Relaxed structures from a DFT study of interstitial F in amorphous In2O3

They can include metastable forms and reference structures, such as a clean host or a free molecule. Learned potentials proposed many of the starting structures, and made any amorphous part.

A periodic cell (FIn72O108, charge -1), relaxed in r2SCAN:
181
Lattice="13.5484 0 0 0 13.5484 0 0 0 13.5484" pbc="T T T"
In 0.536 2.725 0.135
O 5.348 4.82 0.121
In 9.442 6.352 0.174
O 10.887 10.904 0.219
In 3.805 11.352 0.316
In 12.866 6.691 0.58
In 11.17 3.704 0.735
O 0.672 11.438 0.773
O 9.886 8.261 0.877
O 1.136 0.945 1.017
O 12.818 8.779 0.956
O 2.731 9.578 1.072
O 2.987 6.384 1.211
O 5.624 11.005 1.242
In 12.285 12.126 1.157
In 4.33 8.096 1.256
O 11.175 5.725 1.43
In 9.179 10.268 1.372
O 4.424 2.349 1.55
In 3.665 4.387 1.603
O 8.207 12.383 1.604
In 9.305 0.603 1.652
O 7.111 3.058 1.698
In 3.08 0.732 1.787
In 6.639 5.21 1.764
O 6.24 7.315 1.756
O 12.901 3.128 1.946
O 8.655 5.441 1.988
O 10.188 2.519 2.081
O 0.402 6.096 2.213
O 3.029 12.19 2.215
O 11.25 13.526 2.319
In 1.577 10.776 2.664
In 12.204 9.214 2.92
O 7.768 10.001 3.009
In 6.568 11.832 2.954
O 5.318 13.512 3.011
In 6.078 1.886 3.091
O 2.247 3.863 3.053
O 5.123 4.837 3.137
In 1.83 7.204 3.106
O 12.993 11.25 3.071
In 10.128 6.368 3.243
O 10.436 10.274 3.204
O 3.639 8.113 3.314
O 8.146 1.224 3.446
In 11.935 1.768 3.354
In 0.288 4.444 3.413
In 6.976 8.154 3.449
In 8.915 3.315 3.542
O 0.723 8.958 3.57
O 2.743 0.87 3.897
O 11.739 7.461 3.936
O 8.67 7.383 4.322
O 5.223 10.882 4.326
In 3.747 12.582 4.259
O 10.333 4.681 4.403
O 13.052 0.51 4.623
In 3.11 2.823 4.605
O 2.537 10.801 4.629
O 12.906 3.195 4.734
In 9.053 10.641 4.72
In 12.15 12.239 4.691
O 10.303 1.965 4.942
O 5.121 2.417 4.853
O 7.426 3.939 4.859
O 0.976 6.176 4.896
O 7.6 12.256 4.856
O 5.799 7.479 5.025
In 4.257 9.112 5.04
In 5.719 5.294 5.109
In 8.915 0.38 5.317
O 10.255 12.249 5.471
In 1.021 9.652 5.594
In 12.508 6.894 5.752
O 3.851 4.696 5.931
In 11.257 3.646 5.984
O 13.499 11.35 5.995
O 7.89 9.624 6.107
O 1.807 2.786 6.195
In 6.094 11.4 6.188
In 0.188 1.525 6.259
In 2.556 6.257 6.341
O 2.577 8.35 6.269
O 4.628 13.033 6.259
In 8.322 7.485 6.367
In 5.561 1.531 6.643
O 13.01 8.673 6.601
O 7.614 1.231 6.765
In 7.864 3.706 6.905
O 7.066 5.757 6.864
O 4.944 9.774 6.934
O 12.277 5.306 7.045
O 10.393 7.403 6.959
F 12.242 13.252 7.432
O 12.448 2.608 7.548
O 9.801 3.863 7.571
O 1.235 0.3 7.764
O 6.107 3.261 7.838
In 2.925 3.374 7.842
O 1.755 5.241 7.939
In 0.393 11.881 7.925
In 3.291 13.188 7.905
O 3.979 1.594 7.954
In 11.486 9.064 8.046
O 7.037 11.905 7.953
O 2.381 11.138 8.123
O 9.724 0.468 8.236
O 4.129 6.89 8.197
In 3.432 8.996 8.227
O 9.867 10.426 8.193
In 7.812 10.004 8.27
O 7.772 7.915 8.378
In 10.718 5.924 8.506
In 13.507 4.355 8.623
In 10.739 12.278 8.584
In 6.154 6.462 8.688
In 7.735 0.116 8.775
In 10.738 2.3 8.919
O 12.413 10.845 8.891
O 12.01 7.495 9.277
O 1.338 2.875 9.367
O 1.79 8.089 9.478
O 3.74 4.049 9.647
O 11.664 4.286 9.681
In 2.696 6.169 9.676
In 0.577 0.994 9.797
In 5.676 3.095 9.924
O 9.232 6.015 9.911
O 6.371 1.106 10
O 4.123 9.849 9.97
O 3.569 13.127 9.983
O 12.073 1.082 10.051
O 6.489 4.995 10.226
O 0.753 12.425 10.153
In 2.699 11.276 10.305
O 9.299 2.526 10.416
O 7.513 9.917 10.355
O 0.555 5.552 10.48
O 6.167 7.608 10.51
In 0.021 7.69 10.647
In 8.364 7.808 10.636
O 10.758 12.237 10.756
O 8.123 12.833 10.757
In 12.647 11.479 11.019
In 8.535 4.475 11.147
In 2.686 3.05 11.234
O 9.957 9.097 11.215
In 5.631 9.55 11.328
In 9.079 11.036 11.316
In 4.885 0.128 11.493
O 3.54 5.917 11.55
In 8.095 1.206 11.643
In 12.148 4.893 11.596
O 4.559 2.262 11.681
O 13.048 9.607 11.719
O 1.316 1.481 11.752
In 11.336 0.818 11.966
O 7.251 3.093 12.046
In 5.609 6.279 12.063
O 5.235 11.543 12.085
O 7.883 6.374 12.34
O 11.831 6.959 12.262
O 2.195 11.124 12.28
O 10.183 4.638 12.609
O 1 7.585 12.647
O 12.161 2.628 12.724
O 12.761 12.958 12.671
In 2.009 5.82 12.924
O 5.006 8.237 12.859
In 11.238 8.977 12.86
In 1.366 13.155 12.923
O 6.457 0.539 12.988
O 9.609 0.8 13.105
O 8.11 10.5 13.078
O 13.532 4.859 13.201
O 2.42 3.742 13.284
In 1.032 9.582 13.288
O 3.488 13.412 13.281
In 6.848 12.065 13.441
In 5.82 2.651 13.468

A periodic cell (FIn72O108, charge -1), relaxed in HSE06:
181
Lattice="13.5484 0 0 0 13.5484 0 0 0 13.5484" pbc="T T T"
In 0.528 2.737 0.14
O 5.351 4.816 0.105
In 9.438 6.357 0.172
O 10.913 10.884 0.254
In 3.801 11.355 0.317
In 12.859 6.678 0.593
In 11.16 3.703 0.746
O 9.872 8.267 0.825
O 0.665 11.419 0.794
O 1.162 0.966 0.996
O 12.823 8.753 0.97
O 2.741 9.585 1.052
O 2.979 6.357 1.195
In 4.303 8.065 1.246
O 5.617 11.046 1.241
In 12.29 12.117 1.175
O 11.167 5.719 1.44
In 9.184 10.264 1.363
O 4.414 2.342 1.522
In 9.311 0.614 1.634
In 3.67 4.379 1.601
O 8.207 12.402 1.62
O 7.084 3.042 1.67
In 6.64 5.194 1.743
In 3.082 0.726 1.782
O 6.2 7.297 1.764
O 12.898 3.127 1.955
O 8.631 5.506 1.967
O 10.166 2.54 2.097
O 0.399 6.081 2.223
O 3.015 12.192 2.211
O 11.27 0.027 2.254
In 1.569 10.775 2.663
In 12.194 9.202 2.92
O 7.757 9.983 2.987
In 6.566 11.82 2.958
O 5.327 13.504 3.014
In 6.067 1.875 3.062
O 2.263 3.86 3.065
O 5.139 4.819 3.117
In 1.796 7.205 3.122
O 12.969 11.25 3.097
O 10.41 10.203 3.187
In 10.117 6.339 3.257
O 3.591 8.112 3.299
O 8.136 1.223 3.444
In 11.926 1.77 3.358
In 0.304 4.423 3.409
In 6.997 8.128 3.421
In 8.929 3.261 3.626
O 0.704 8.964 3.573
O 2.76 0.867 3.885
O 11.722 7.445 3.942
In 3.749 12.576 4.248
O 8.657 7.35 4.336
O 5.213 10.879 4.327
O 10.308 4.671 4.431
In 3.122 2.809 4.606
O 2.523 10.798 4.607
O 13.032 0.533 4.652
O 12.885 3.211 4.73
In 9.048 10.629 4.69
In 12.192 12.242 4.744
O 5.125 2.399 4.829
O 7.592 12.215 4.85
O 10.29 1.957 4.948
O 7.427 3.957 4.888
O 0.966 6.181 4.905
O 5.775 7.486 4.966
In 4.247 9.103 5.015
In 5.711 5.322 5.079
In 8.898 0.348 5.292
O 10.256 12.25 5.373
In 1.026 9.646 5.589
In 12.502 6.903 5.756
O 3.861 4.727 5.903
In 11.256 3.651 5.999
O 13.537 11.35 6.022
O 7.949 9.616 6.119
O 1.812 2.79 6.184
In 6.072 11.394 6.193
In 0.185 1.55 6.272
In 2.546 6.245 6.337
O 2.57 8.337 6.267
O 4.609 13.016 6.252
In 8.347 7.504 6.379
In 5.583 1.533 6.616
O 12.992 8.689 6.578
O 7.587 1.095 6.754
In 7.864 3.808 6.927
O 7.044 5.805 6.862
O 4.913 9.764 6.905
O 10.398 7.417 6.99
O 12.276 5.323 7.056
F 12.224 13.222 7.448
O 12.433 2.617 7.553
O 9.8 3.866 7.567
O 1.223 0.314 7.772
O 6.172 3.209 7.846
O 3.978 1.598 7.884
In 2.889 3.343 7.865
O 1.77 5.228 7.941
In 0.406 11.89 7.948
In 3.288 13.201 7.897
O 7.018 11.864 7.955
In 11.507 9.09 8.054
O 2.386 11.163 8.146
O 4.137 6.902 8.224
In 3.434 8.997 8.225
O 9.897 10.453 8.224
O 9.727 0.467 8.285
In 7.856 10.01 8.277
O 7.773 7.93 8.383
In 10.742 5.959 8.533
In 13.505 4.376 8.637
In 7.721 0.088 8.746
In 6.153 6.495 8.699
In 10.75 12.299 8.669
In 10.722 2.308 8.934
O 12.435 10.855 8.912
O 12.025 7.531 9.289
O 1.31 2.876 9.361
O 1.791 8.077 9.46
O 3.738 3.994 9.655
O 11.673 4.312 9.692
In 2.697 6.172 9.67
In 0.548 1.005 9.803
In 5.698 3.09 9.926
O 9.241 6.026 9.915
O 6.383 1.097 9.99
O 4.103 9.838 9.979
O 3.61 13.124 9.964
O 12.054 1.097 10.081
O 6.484 5 10.198
O 0.756 12.448 10.155
In 2.722 11.3 10.314
O 9.29 2.568 10.409
O 7.51 9.916 10.36
O 0.552 5.572 10.469
O 6.182 7.612 10.526
In 0.044 7.7 10.648
In 8.365 7.808 10.645
O 8.176 12.845 10.714
O 10.789 12.202 10.807
In 12.685 11.476 11.038
In 8.532 4.489 11.149
In 2.7 3.019 11.246
O 9.936 9.097 11.237
In 5.622 9.548 11.321
In 9.07 11.036 11.314
In 4.905 0.121 11.486
O 3.537 5.923 11.533
In 8.106 1.211 11.605
In 12.138 4.927 11.603
O 1.323 1.474 11.735
O 4.569 2.242 11.681
O 13.054 9.607 11.733
In 11.359 0.809 12.006
O 7.238 3.089 12.01
In 5.604 6.286 12.062
O 5.238 11.535 12.088
O 7.887 6.362 12.331
O 11.846 6.967 12.274
O 2.17 11.14 12.272
O 10.191 4.648 12.617
O 1.015 7.591 12.64
O 12.782 12.952 12.685
O 12.16 2.614 12.766
In 2.011 5.822 12.907
O 5.013 8.234 12.861
In 11.242 8.977 12.858
In 1.375 13.166 12.925
O 6.475 0.532 12.956
O 9.605 0.821 13.088
O 8.13 10.556 13.088
O 13.525 4.868 13.191
O 2.401 3.747 13.26
In 1.032 9.579 13.296
O 3.489 13.398 13.277
In 5.827 2.649 13.448
In 6.843 12.08 13.46
